Relaxed surfaces of InCu8 (P-31m)

Miller indices refer to the conventional cell with roughly a = 4.6 Å, c = 6.3 Å. A slab's termination, or an adsorbate's site, needn't be the most stable one. Unless it was free, the lattice is the bulk crystal's, which may come from another functional.

A (0001) slab (16 Cu and 2 In atoms), relaxed in r2SCAN with the first 6 atoms held:
18
Lattice="4.5187 0 0 -2.2594 3.9133 0 0 0 24.9141" pbc="T T F"
In 0 0 11.367
Cu 2.259 1.304 11.367
Cu 0 2.609 11.367
Cu 1.542 0 13.547
Cu -0.771 1.335 13.547
Cu 1.488 2.578 13.547
Cu 1.501 0 7.222
Cu -0.75 1.3 7.222
Cu 1.509 2.614 7.222
Cu 2.967 0 9.204
Cu 0.776 1.344 9.204
Cu -1.483 2.569 9.204
Cu 3.016 0 15.557
Cu 0.751 1.301 15.557
Cu -1.508 2.612 15.557
Cu 2.259 1.304 17.578
Cu 0 2.609 17.578
In 0 0 18.06

A (2-1-12) slab (96 Cu and 12 In atoms), relaxed in r2SCAN:
108
Lattice="7.8266 0 0 0 15.6316 0 0 0 25.4009" pbc="T T F"
In 0 15.499 6.941
Cu 2.611 15.318 7.309
Cu 5.216 15.318 7.309
Cu 1.307 13.373 7.981
Cu 3.913 13.356 7.969
Cu 6.52 13.373 7.981
Cu 1.275 5.765 8.057
Cu 3.913 5.767 8.05
Cu 6.551 5.765 8.057
Cu 0 3.647 8.386
Cu 0 11.316 8.425
Cu 2.534 3.718 8.535
Cu 5.292 3.718 8.535
In 3.913 8.989 8.474
In 3.913 1.494 8.629
Cu 2.566 11.314 8.559
Cu 5.261 11.314 8.559
Cu 1.289 1.358 8.817
Cu 6.538 1.358 8.817
Cu 1.288 9.091 8.941
Cu 6.539 9.091 8.941
Cu 2.583 7.023 9.699
Cu 5.244 7.023 9.699
Cu 0 7.069 9.696
Cu 0 14.828 9.711
Cu 2.6 14.783 9.707
Cu 5.227 14.783 9.707
Cu 3.913 4.891 10.29
Cu 3.913 12.64 10.268
Cu 1.336 12.693 10.326
Cu 6.491 12.693 10.326
Cu 1.32 4.913 10.352
Cu 6.507 4.913 10.352
In 0 2.589 10.771
Cu 2.631 2.556 10.798
Cu 5.195 2.556 10.798
Cu 2.655 10.337 10.829
Cu 5.171 10.337 10.829
In 0 10.413 10.839
Cu 1.338 0.402 11.476
Cu 3.913 0.436 11.461
Cu 6.489 0.402 11.476
Cu 1.34 8.219 11.497
Cu 3.913 8.24 11.488
Cu 6.487 8.219 11.497
Cu 0 6.161 12.075
Cu 2.591 6.171 12.119
Cu 5.236 6.171 12.119
Cu 0 13.963 12.087
Cu 2.593 13.992 12.118
Cu 5.233 13.992 12.118
Cu 1.294 3.899 12.692
In 3.913 3.91 12.692
Cu 6.532 3.899 12.692
In 3.913 11.743 12.709
Cu 1.294 11.754 12.709
Cu 6.532 11.754 12.709
Cu 0 1.69 13.314
Cu 2.593 1.661 13.283
Cu 5.233 1.661 13.283
Cu 0 9.492 13.325
Cu 2.591 9.482 13.282
Cu 5.236 9.482 13.282
Cu 1.34 7.434 13.904
Cu 3.913 7.413 13.913
Cu 6.487 7.434 13.904
Cu 3.913 15.217 13.939
Cu 1.338 15.252 13.925
Cu 6.489 15.252 13.925
In 0 5.24 14.562
Cu 2.655 5.316 14.572
Cu 5.171 5.316 14.572
In 0 13.065 14.629
Cu 2.631 13.097 14.603
Cu 5.195 13.097 14.603
Cu 1.32 10.74 15.049
Cu 6.507 10.74 15.049
Cu 1.336 2.961 15.075
Cu 3.913 3.013 15.133
Cu 6.491 2.961 15.075
Cu 3.913 10.762 15.111
Cu 0 0.826 15.69
Cu 2.6 0.87 15.694
Cu 5.227 0.87 15.694
Cu 0 8.584 15.704
Cu 2.583 8.63 15.702
Cu 5.244 8.63 15.702
Cu 1.288 6.562 16.46
Cu 6.539 6.562 16.46
Cu 1.289 14.296 16.584
Cu 6.538 14.296 16.584
Cu 2.566 4.339 16.841
Cu 5.261 4.339 16.841
In 3.913 14.16 16.771
In 3.913 6.665 16.927
Cu 2.534 11.935 16.866
Cu 5.292 11.935 16.866
Cu 0 4.337 16.976
Cu 0 12.006 17.015
Cu 1.275 9.889 17.343
Cu 6.551 9.889 17.343
Cu 1.307 2.28 17.42
Cu 3.913 2.297 17.431
Cu 6.52 2.28 17.42
Cu 3.913 9.886 17.351
Cu 2.611 0.335 18.092
Cu 5.216 0.335 18.092
In 0 0.154 18.46
